Relaxed surfaces of ScO6Ti8 (P2/m)

Miller indices refer to the conventional cell with roughly a = 5.1 Å, b = 3.0 Å, c = 12.0 Å, beta = 98.2°. A slab's termination, or an adsorbate's site, needn't be the most stable one. Unless it was free, the lattice is the bulk crystal's, which may come from another functional.

A (001) slab (12 O, 2 Sc and 16 Ti atoms), relaxed in r2SCAN:
30
Lattice="5.0923 0 0 0 5.9361 0 0 0 27.0873" pbc="T T F"
Sc 4.988 0 7.718
O 1.506 0 8.807
O 4.171 1.407 8.788
O 4.171 4.529 8.788
O 1.574 2.968 8.987
Ti 3.288 2.968 9.85
Ti 3.24 0 10.047
Ti 0.762 1.533 10.035
Ti 0.762 4.404 10.035
Ti 2.455 1.5 12.227
Ti 2.455 4.436 12.227
Ti 5.002 0 12.257
Ti 4.976 2.968 12.254
O 4.149 1.484 13.544
O 1.589 2.968 13.536
O 4.149 4.452 13.544
O 1.616 0 13.551
Ti 3.322 0 14.833
Ti 3.296 2.968 14.83
Ti 0.751 1.468 14.861
Ti 0.751 4.468 14.861
Ti 5.058 2.968 17.04
Ti 2.443 1.436 17.052
Ti 2.443 4.501 17.052
Ti 5.01 0 17.237
O 1.632 0 18.101
O 4.127 1.561 18.299
O 1.7 2.968 18.28
O 4.127 4.375 18.299
Sc 3.31 2.968 19.369

A (001) slab (6 O, 1 Sc and 8 Ti atoms), relaxed in r2SCAN with the first 6 atoms held:
15
Lattice="2.9681 0 0 0 5.0923 0 0 0 25.8087" pbc="T T F"
Ti 1.484 2.453 12.224
Ti 0 4.984 12.258
O 0 1.603 13.544
O 1.484 4.149 13.544
Ti 0 3.314 14.829
Ti 1.484 0.752 14.863
Sc 0 0.067 7.545
O 1.484 4.183 8.719
O 0 1.559 8.814
Ti 0 3.285 9.938
Ti 1.484 0.768 10.056
Ti 1.484 2.471 17.215
Ti 0 5.019 17.259
O 0 1.641 18.081
O 1.484 4.17 18.098

A (11-3) slab (30 O, 5 Sc and 40 Ti atoms), relaxed in r2SCAN:
75
Lattice="5.8942 0 0 -0.2196 13.9282 0 0 0 24.3437" pbc="T T F"
O 1.281 1.71 7.432
O 2.815 6.913 7.53
Ti 4.282 5.449 7.621
O 5.754 6.904 7.582
Ti -0.123 10.8 7.58
Ti 2.816 11.003 7.585
O 4.402 12.239 7.568
O 1.249 12.262 7.585
Ti 1.333 5.454 7.706
Sc -0.103 13.919 7.681
O 4.451 1.533 7.85
Ti 5.808 3.045 7.946
Ti 1.329 8.376 7.899
Ti 4.288 8.388 7.894
Ti 2.798 2.78 8.011
Ti 4.262 12.099 9.74
Ti 1.355 12.201 9.74
O -0.175 13.653 9.731
Ti 2.789 6.699 9.797
Ti 5.76 6.675 9.829
O 5.717 2.888 9.875
O 4.274 8.223 9.949
O 2.853 13.538 9.931
Sc 4.422 1.207 9.953
O 2.903 2.746 10.02
O 1.328 8.227 9.953
Ti 4.304 4.369 10.128
Ti -0.137 9.769 10.065
Ti 2.798 9.787 10.054
Ti 1.337 4.242 10.175
Ti -0.14 13.442 11.941
Ti 2.771 13.313 11.982
O 4.42 0.96 12.066
O 4.225 4.115 12.143
Ti 1.312 7.895 12.053
Ti 4.275 7.885 12.051
O 1.585 0.85 12.201
Sc 2.905 2.483 12.172
O 2.795 9.447 12.172
O 5.742 9.447 12.172
O 1.39 4.006 12.278
Ti 1.315 11.009 12.292
Ti 4.279 10.999 12.291
Ti 5.73 5.452 12.403
Ti 2.819 5.581 12.362
Ti 1.506 0.596 14.215
Ti 4.473 0.724 14.168
O 2.907 2.219 14.324
Ti 2.793 9.107 14.289
Ti 5.727 9.125 14.279
Sc 1.388 3.758 14.391
O 2.737 5.355 14.412
O 1.316 10.671 14.394
O 4.263 10.667 14.391
O 0.093 2.078 14.469
Ti -0.169 12.219 14.515
Ti 2.802 12.195 14.547
O 5.766 5.24 14.612
Ti 4.236 6.693 14.603
Ti 1.328 6.795 14.604
Ti 3.012 2.186 16.332
Ti 0.002 1.921 16.398
Ti 4.262 10.517 16.445
O 1.359 3.432 16.494
Ti 1.302 10.506 16.45
Ti 4.257 13.439 16.637
Sc 5.693 4.975 16.663
Ti 1.308 13.445 16.722
O 4.341 6.632 16.759
O 1.188 6.655 16.776
Ti 2.774 7.891 16.758
Ti 5.713 8.094 16.763
O -0.164 11.989 16.762
O 2.775 11.981 16.813
O 4.529 3.255 16.912

A (102) slab (36 O, 6 Sc and 48 Ti atoms), relaxed in r2SCAN:
90
Lattice="5.9361 0 0 0 17.1537 0 0 0 25.754" pbc="T T F"
O 0 2.672 7.462
Ti 1.475 1.534 7.832
Ti 4.461 1.534 7.832
O 0 9.877 7.816
O 2.968 9.872 7.81
Ti 1.483 8.747 8.071
Ti 4.453 8.747 8.071
O 1.481 15.035 8.911
O 4.455 15.035 8.911
Ti 2.968 16.485 8.944
Ti 0 16.528 8.959
O 1.496 4.963 9.107
O 4.44 4.963 9.107
Ti 0 6.41 9.074
Ti 2.968 6.414 9.083
Ti 0 3.515 9.337
Sc 0 13.632 9.438
Ti 2.968 3.529 9.473
O 1.485 12.099 9.529
O 4.451 12.099 9.529
Sc 2.968 13.636 9.456
Ti 0 10.569 9.756
Ti 2.968 10.57 9.753
Ti 1.496 1.347 10.461
Ti 4.44 1.347 10.461
Ti 1.483 8.359 10.753
Ti 4.453 8.359 10.753
O 0 17.071 10.779
O 2.968 17.058 10.777
O 0 6.81 11.075
O 2.968 6.816 11.075
Ti 1.473 5.246 11.303
Ti 4.463 5.246 11.303
O 0 13.677 11.415
O 2.968 13.678 11.431
Ti 1.485 12.265 11.707
Ti 4.451 12.265 11.707
Ti 2.968 3.047 12.344
Ti 0 3.055 12.321
O 1.484 1.518 12.559
O 4.452 1.518 12.559
Ti 0 10.087 12.603
Ti 2.968 10.083 12.6
Sc 0 0.008 12.885
O 1.484 8.577 12.877
O 4.452 8.577 12.877
Sc 2.968 17.146 12.869
Ti 0 7.07 13.154
Ti 2.968 7.066 13.151
O 1.484 15.635 13.195
O 4.452 15.635 13.195
Ti 0 14.106 13.41
Ti 2.968 14.099 13.433
Ti 1.483 4.889 14.047
Ti 4.453 4.889 14.047
O 0 3.475 14.323
O 2.968 3.477 14.338
Ti 1.495 11.908 14.451
Ti 4.441 11.908 14.451
O 0 10.338 14.679
O 2.968 10.344 14.679
O 0 0.095 14.977
O 2.968 0.083 14.975
Ti 1.485 8.795 15.001
Ti 4.451 8.795 15.001
Ti 1.472 15.807 15.293
Ti 4.464 15.807 15.293
Ti 0 6.584 16.001
Ti 2.968 6.584 15.998
O 1.483 5.054 16.225
O 4.453 5.054 16.225
Sc 0 3.517 16.298
Sc 2.968 3.522 16.316
Ti 0 13.625 16.281
Ti 2.968 13.639 16.417
O 1.472 12.191 16.647
O 4.464 12.191 16.647
Ti 0 10.739 16.671
Ti 2.968 10.744 16.68
Ti 2.968 0.626 16.795
Ti 0 0.669 16.81
O 1.487 2.118 16.843
O 4.449 2.118 16.843
Ti 1.485 8.407 17.683
Ti 4.451 8.407 17.683
O 0 7.281 17.944
O 2.968 7.277 17.938
Ti 1.493 15.62 17.922
Ti 4.443 15.62 17.922
O 2.968 14.482 18.292

A (101) slab (18 O, 3 Sc and 24 Ti atoms), relaxed in r2SCAN with the first 15 atoms held:
45
Lattice="2.9681 0 0 0 14.0441 0 0 0 26.5164" pbc="T T F"
Ti 1.484 9.63 11.869
O 0 11.017 11.94
Ti 0 4.226 12.017
O 1.484 5.757 12.103
Ti 0 7.287 12.189
O 0 0.497 12.265
Ti 1.484 1.884 12.337
Ti 0 10.974 13.977
Ti 1.484 5.454 14.23
O 1.484 12.505 14.198
Sc 0 0 14.312
O 0 7.022 14.312
O 1.484 1.539 14.427
Ti 1.484 8.59 14.395
Ti 0 3.07 14.647
O 1.484 3.152 7.546
Ti 1.484 7.087 7.479
O 0 8.23 7.512
Ti 0 1.735 7.687
Ti 0 4.574 7.873
O 0 12.139 7.857
Ti 1.484 13.298 7.971
Ti 0 8.454 9.556
O 1.484 9.965 9.749
Ti 1.484 2.963 9.806
O 0 4.502 9.925
Sc 0 11.493 9.914
Ti 1.484 6.063 9.986
O 1.484 13.065 9.988
Ti 0 0.575 10.238
Ti 1.484 12.117 16.277
Ti 0 6.755 16.417
O 0 13.572 16.389
O 1.484 8.272 16.523
Ti 0 9.781 16.628
O 0 2.984 16.696
Ti 1.484 4.413 16.754
Ti 0 13.614 18.302
Sc 0 2.505 18.615
Ti 1.484 8.091 18.592
O 1.484 0.988 18.744
Ti 1.484 11.085 18.75
O 1.484 4.07 18.943
Ti 0 5.633 18.938
O 0 9.618 18.869
